Relaxed structures from a DFT study of interstitial H near the interface of SiO2 on Si0.75Ge0.25(110) strained to Si

They can include metastable forms and reference structures, such as a clean host or a free molecule. Learned potentials proposed many of the starting structures, and made any amorphous part.

A periodic cell (Ge48H13O146Si256, charge -1), relaxed in HSE06:
463
Lattice="10.8886 11.5491 0 -10.8886 11.5491 0 -0.1192 0.8476 31.2664" pbc="T T T"
Si 1.472 4.076 0.59
Si -2.926 6.083 0.646
Si 1.503 11.87 0.646
Si -2.946 13.777 0.646
Si 1.511 15.649 0.557
Si 2.804 6.019 0.714
Si 1.451 7.907 0.672
Si 6.733 7.958 0.723
Si -8.151 9.885 0.737
Si 2.732 9.876 0.724
Si 8.045 9.902 0.743
Si -9.38 11.872 0.661
Si 7.927 13.705 0.656
Si -2.851 17.554 0.671
Si 2.861 17.594 0.678
Si 1.467 19.459 0.654
Si -2.833 9.96 0.81
Si -4.233 11.82 0.843
Si -7.995 13.76 0.824
Si 2.902 13.757 0.795
Si -4.175 8.045 0.853
Si 6.629 11.751 0.854
Si -4.23 15.702 0.917
Si 6.686 15.685 0.854
Si -0.022 0.286 2.511
Si -1.41 2.191 2.48
Si -0.013 4.111 2.481
Si -1.404 6.028 2.481
Si -0.001 11.863 2.517
Si -1.388 13.769 2.468
Si 0.025 15.68 2.476
Si -1.392 17.574 2.53
Ge -0.003 7.964 2.583
Si -1.36 9.939 2.623
Ge 0.013 19.502 2.577
Si -1.382 21.456 2.587
Si 4.029 6.063 2.718
Ge 5.459 7.977 2.741
Si -6.887 9.914 2.714
Si 4.019 9.875 2.693
Si 4.025 17.6 2.716
Ge -5.494 7.996 2.806
Si -5.528 11.809 2.776
Si 5.349 11.786 2.787
Si -6.846 13.726 2.828
Si 4.057 13.723 2.8
Ge 5.401 15.675 2.825
Ge -5.514 15.675 2.867
Si 1.282 4.164 4.492
Si -2.693 6.047 4.505
Si -9.674 11.807 4.547
Si 1.244 11.811 4.541
Si 8.147 13.736 4.477
Si -2.728 13.751 4.469
Si 1.294 15.709 4.496
Si -2.685 17.593 4.535
Si 2.664 6.056 4.602
Si 1.292 7.947 4.617
Ge -8.24 9.908 4.649
Ge -2.708 9.914 4.607
Ge 2.658 9.893 4.63
Ge 8.183 9.896 4.593
Si -4.105 11.849 4.618
Si 6.781 11.828 4.621
Si 2.668 17.601 4.607
Si 1.303 19.499 4.612
Si -4.063 7.95 4.682
Si 6.82 7.94 4.67
Ge -8.301 13.737 4.661
Ge 2.615 13.745 4.652
Si -4.033 15.683 4.688
Si 6.856 15.68 4.672
Si -0.047 0.236 6.515
Ge -1.425 2.167 6.481
Ge -0.022 4.152 6.496
Si 4.075 6.043 6.503
Si -1.392 6.091 6.468
Si -0.033 11.79 6.507
Ge -1.419 13.716 6.478
Ge -0.016 15.698 6.498
Si -1.387 17.637 6.487
Si 4.082 17.595 6.503
Si -5.456 7.975 6.576
Si -0.03 7.983 6.554
Si 5.43 7.969 6.566
Si -6.803 9.904 6.571
Si -1.378 9.892 6.583
Si 4.081 9.894 6.566
Si -5.43 11.812 6.56
Si 5.458 11.8 6.562
Ge -6.821 13.756 6.597
Ge 4.08 13.752 6.594
Si -5.425 15.693 6.57
Si 5.467 15.695 6.56
Si -0.024 19.529 6.552
Si -1.382 21.432 6.576
Ge -2.768 6.065 8.422
Ge -2.767 17.611 8.433
Si 1.332 4.108 8.481
Ge 2.714 6.052 8.471
Si -4.141 8.011 8.526
Si 1.335 7.999 8.476
Si 6.743 8.006 8.521
Si -8.149 9.876 8.504
Si -2.745 9.902 8.496
Si 2.738 9.872 8.5
Si 8.142 9.894 8.492
Ge -9.546 11.816 8.471
Si -4.097 11.819 8.487
Ge 1.346 11.816 8.47
Si 6.792 11.812 8.487
Si -2.761 13.739 8.465
Si 8.123 13.738 8.467
Si -8.191 13.77 8.538
Si 2.704 13.769 8.533
Si -4.116 15.649 8.5
Si 1.338 15.655 8.482
Si 6.773 15.651 8.493
Ge 2.717 17.602 8.471
Si 1.339 19.55 8.475
Si -1.402 2.187 10.389
Si -0.014 4.084 10.407
Ge -1.344 6.064 10.394
Si 4.077 6.087 10.426
Si 0.018 8.024 10.428
Si -1.377 9.903 10.409
Ge -5.484 11.816 10.441
Si -0.035 11.821 10.434
Ge 5.405 11.812 10.441
Si -1.399 13.737 10.389
Si -0.01 15.634 10.407
Ge -1.342 17.613 10.401
Si 4.078 17.638 10.426
Si 0.019 19.572 10.428
Si -1.378 21.449 10.406
Si -0.039 23.368 10.434
Si -5.458 7.989 10.479
Si 5.429 7.987 10.476
Si -6.854 9.862 10.469
Si 4.034 9.86 10.467
Si 4.011 13.75 10.465
Si -6.881 13.751 10.468
Ge -5.474 15.673 10.463
Ge 5.415 15.674 10.457
Si 1.318 4.102 12.345
Ge 2.675 6.067 12.347
Si -2.755 13.744 12.313
Si 8.132 13.743 12.314
Si 1.32 15.651 12.347
Ge 2.677 17.617 12.347
Ge -2.752 6.056 12.38
Si -4.144 7.995 12.433
Si 1.308 8.024 12.401
Si 6.744 7.994 12.431
Si -8.181 9.902 12.414
Ge -2.726 9.903 12.383
Si 2.708 9.901 12.414
Ge 8.163 9.901 12.381
Si -9.545 11.805 12.351
Si -4.113 11.838 12.396
Si 1.346 11.805 12.351
Si 6.776 11.836 12.396
Si -8.213 13.736 12.393
Si 2.678 13.736 12.39
Si -4.105 15.644 12.413
Si 6.783 15.644 12.408
Ge -2.752 17.605 12.384
Si 1.308 19.574 12.401
Ge -1.365 2.218 14.243
Ge -1.363 13.768 14.24
Si 0.011 4.156 14.289
Si -1.354 6.067 14.3
Ge 4.103 6.068 14.324
Si -0.024 7.982 14.348
Si -5.469 11.828 14.316
Ge 0.02 11.782 14.341
Si 5.419 11.827 14.315
Si -6.832 13.722 14.296
Si 4.057 13.721 14.294
Si -5.464 15.621 14.325
Si 5.424 15.622 14.32
Si 0.012 15.706 14.29
Si -1.355 17.616 14.304
Ge 4.102 17.618 14.325
Si -0.025 19.531 14.347
Ge 0.019 23.33 14.341
Si -5.461 8.038 14.39
Si 5.427 8.038 14.389
Si -6.856 9.923 14.382
Si -1.4 9.865 14.37
Si 4.032 9.922 14.383
Si -1.402 21.413 14.37
Si 1.464 4.102 16.141
Si 1.463 15.651 16.144
Ge -2.811 6.061 16.185
Si -4.128 11.828 16.241
Si 6.757 11.827 16.241
Si 6.744 15.641 16.249
Ge -2.812 17.61 16.19
Si 2.734 6.038 16.26
Si -2.81 9.909 16.251
Si 8.077 9.909 16.251
Si -9.527 11.853 16.324
Si 1.361 11.852 16.327
Si -8.105 13.722 16.252
Ge -2.683 13.745 16.257
Si 2.783 13.722 16.25
Ge 8.202 13.744 16.26
Si -4.145 15.641 16.255
Si 2.732 17.588 16.261
Si -4.199 8.023 16.386
Ge 1.309 7.975 16.358
Si 6.687 8.024 16.387
Si -8.176 9.926 16.367
Si 2.713 9.928 16.371
Ge 1.306 19.523 16.358
Si -1.368 5.944 18.038
Si -1.368 17.49 18.042
Si 0.193 4.202 18.054
Si 0.195 15.75 18.06
Si -1.215 2.332 18.165
Si 4.044 5.987 18.197
Si -0.227 7.979 18.242
Si -1.475 9.978 18.158
Si -5.431 11.797 18.197
Si -0.028 11.818 18.249
Si 5.457 11.799 18.198
Si -6.764 13.732 18.198
Si 4.123 13.733 18.195
Si -1.214 13.88 18.164
Si -5.433 15.657 18.225
Si 5.454 15.657 18.217
Si 4.043 17.535 18.198
Si -0.23 19.528 18.241
Si -1.478 21.527 18.158
Si -0.029 23.367 18.244
Si -5.603 7.948 18.367
Si 5.282 7.952 18.369
Si -6.887 9.98 18.369
Si 3.998 9.985 18.38
O -2.282 5.504 19.341
O -2.282 17.049 19.343
H -7.685 13.719 19.371
H 3.203 13.724 19.369
O -2.251 14.301 19.371
O 8.648 14.307 19.382
O 1.043 4.348 19.472
O 3.113 5.97 19.549
O -2.355 10.12 19.547
O 8.534 10.125 19.548
O -4.452 11.73 19.517
O 6.442 11.741 19.515
O 1.048 15.894 19.477
O -10.032 11.594 19.61
O 0.852 11.596 19.619
O -4.488 15.652 19.581
O 6.401 15.651 19.571
O 3.119 17.513 19.555
O -7.759 10.297 19.743
O -4.797 7.683 19.798
O 6.089 7.686 19.796
O 3.126 10.307 19.753
Si -2.913 4.13 19.924
Si -2.911 15.674 19.928
Si 1.915 5.339 20.417
Si 1.917 16.888 20.422
Si 0.289 7.933 20.521
Si -3.458 10.869 20.451
Si 7.429 10.874 20.451
Si 0.286 19.482 20.519
Si -9.114 10.663 20.567
Si 1.77 10.669 20.58
O 1.028 6.559 20.987
O 1.088 9.264 20.979
O 1.027 18.11 20.984
O 1.089 20.812 20.972
H -1.026 7.964 21.184
H -1.029 19.516 21.181
Si -4.77 8.2 21.326
Si 6.114 8.204 21.325
O -4.23 9.722 21.286
O 6.648 9.73 21.278
O -2.611 4.142 21.482
O -2.802 11.903 21.498
O 8.086 11.908 21.5
O -2.589 15.672 21.481
O 2.497 4.51 21.658
O 2.496 16.069 21.673
O -8.937 11.475 21.939
O -6.245 8.231 22.003
O 4.636 8.234 21.997
O 1.937 11.48 21.955
O -3.886 7.233 22.296
O -3.888 18.786 22.288
O -5.939 15.518 22.545
O -7.807 13.655 22.577
O 3.068 13.662 22.587
O 4.944 15.518 22.563
Si -7.532 15.239 22.724
Si 3.349 15.243 22.739
Si -2.169 4.608 22.942
Si -2.157 16.161 22.94
O -1.703 6.165 23.014
Si -3.181 12.389 22.993
Si 7.702 12.384 22.997
O -4.269 13.571 22.988
O 6.62 13.573 22.995
O -1.7 17.72 22.982
Si -8.815 12.533 23.152
Si 2.066 12.538 23.172
O -0.939 3.716 23.453
Si -2.778 7.284 23.497
O -0.93 15.27 23.464
Si -2.771 18.836 23.485
O 0.699 1.694 23.63
Si -6.426 8.351 23.61
Si 4.449 8.351 23.604
Si -4.802 14.971 23.576
Si 6.08 14.966 23.589
O -2.468 20.434 23.649
O -2.459 8.875 23.667
O 0.699 13.245 23.671
O -3.535 4.393 23.803
O -3.868 11.168 23.761
O 7.008 11.165 23.754
O -1.85 12.821 23.762
O 9.032 12.818 23.775
O -3.53 15.945 23.788
O -7.657 9.303 23.973
O 3.22 9.308 23.972
Si -0.686 2.29 24.181
O 2.946 4.069 24.248
O 4.093 6.882 24.2
O -5.046 8.927 24.244
O 5.829 8.925 24.236
Si -0.694 13.847 24.204
O 4.13 18.431 24.218
O 2.945 15.621 24.268
Si -3.647 9.728 24.409
Si 7.23 9.722 24.404
O -8.214 11.78 24.453
O 2.692 11.79 24.466
O 0.806 21.608 24.832
H 0.408 9.217 24.917
O 0.822 10.078 24.874
Si -8.49 10.269 24.971
Si 2.42 10.279 24.991
O -5.544 14.82 25.012
O 5.343 14.816 25.03
O -3.025 18.409 25.034
H 0.374 20.764 24.961
O -3.04 6.857 25.057
Si -6.979 15.364 25.536
Si 3.906 15.358 25.555
Si 3.623 6.709 25.746
O -0.772 2.539 25.785
O -0.819 14.081 25.804
Si 3.634 18.258 25.755
O 2.02 6.956 25.89
O 2.038 18.509 25.873
O -3.283 9.961 25.962
O 7.582 9.963 25.956
O -0.582 7.153 26.134
O -0.552 18.721 26.095
O -1.812 4.885 26.34
O 4.026 5.243 26.283
Si -2.062 6.48 26.296
O -1.762 16.464 26.295
O 4.042 16.791 26.3
Si -2.051 18.058 26.298
H 6.537 12.244 26.426
O 4.405 7.855 26.548
O -7.992 10.025 26.495
O 2.938 10.038 26.508
H -4.208 12.29 26.489
O -7.625 14.26 26.495
O 3.263 14.251 26.516
O -6.485 7.853 26.582
Si 0.823 18.603 26.936
Si -1.411 3.447 26.963
Si 0.815 7.056 26.958
Si -4.105 10.922 26.995
Si 6.759 10.913 26.994
Si -1.442 15.035 26.969
O -5.559 10.288 27.187
Si 4.101 9.244 27.317
Si -6.789 9.281 27.28
O 5.358 10.22 27.318
O -2.736 7.039 27.649
O -2.684 18.665 27.614
O 8.15 14.364 27.651
O -2.776 14.46 27.678
O -9.44 12.885 27.827
O 1.393 12.877 27.818
O 0.998 8.355 27.879
Si -8.187 13.886 27.948
O 0.897 17.352 27.926
O 1.04 19.887 27.881
O 0.861 5.816 27.96
Si 2.661 13.86 27.951
O -0.378 3.606 28.197
O -0.378 15.157 28.188
O -3.388 10.904 28.439
O 7.557 11.044 28.383
O -1.006 12.058 28.58
O 9.944 12.085 28.575
O 2.204 3.687 28.696
O -1.196 9.461 28.737
O 2.193 15.213 28.705
O -1.141 21.057 28.68
Si 0.809 4.483 28.843
O 3.807 8.794 28.84
O -7.005 8.891 28.84
O -7.057 13.143 28.827
O 3.763 13.077 28.84
Si 0.803 16.036 28.827
O -3.489 4.963 28.947
O -3.426 16.715 28.865
Si -3.448 6.559 29.01
Si -10.278 12.149 28.988
Si 0.555 12.149 28.986
Si 7.475 14.916 29.017
Si -3.422 15.155 29.016
O -4.954 7.151 29.098
Si 0.367 9.213 29.074
Si -1.946 10.847 29.108
Si 8.978 10.873 29.072
O 5.952 14.411 29.113
Si -3.397 18.421 29.095
Si 0.401 20.774 29.051
O 1.183 22.191 29.142
O 1.123 10.641 29.151
O -4.944 14.606 29.157
O -5.105 18.464 29.153
H -3.385 19.92 29.434
Si 4.692 7.852 29.846
Si -6.112 7.996 29.855
Si 4.806 13.639 29.932
Si -6.041 13.744 29.932
O -2.567 6.99 30.312
O 8.324 14.482 30.338
O -2.578 14.632 30.334
O 0.552 4.828 30.401
O -10.161 12.896 30.421
O 0.684 12.891 30.42
O 0.582 16.401 30.385
O 0.491 8.534 30.531
O -2.347 18.197 30.455
O 0.509 20.104 30.515
O 3.625 6.91 30.637
O -2.043 10.928 30.711
O 8.866 10.954 30.677
O 3.787 18.546 30.66
H 3.546 10.741 30.843
O 5.501 12.472 30.801
O -5.328 12.557 30.769
O 5.37 8.867 30.918
O -5.37 9.003 30.874
H -7.31 10.775 30.876
O 3.992 14.616 30.93
O -6.92 14.637 30.955
H 5.587 16.579 31.01
H -5.302 16.606 31.052
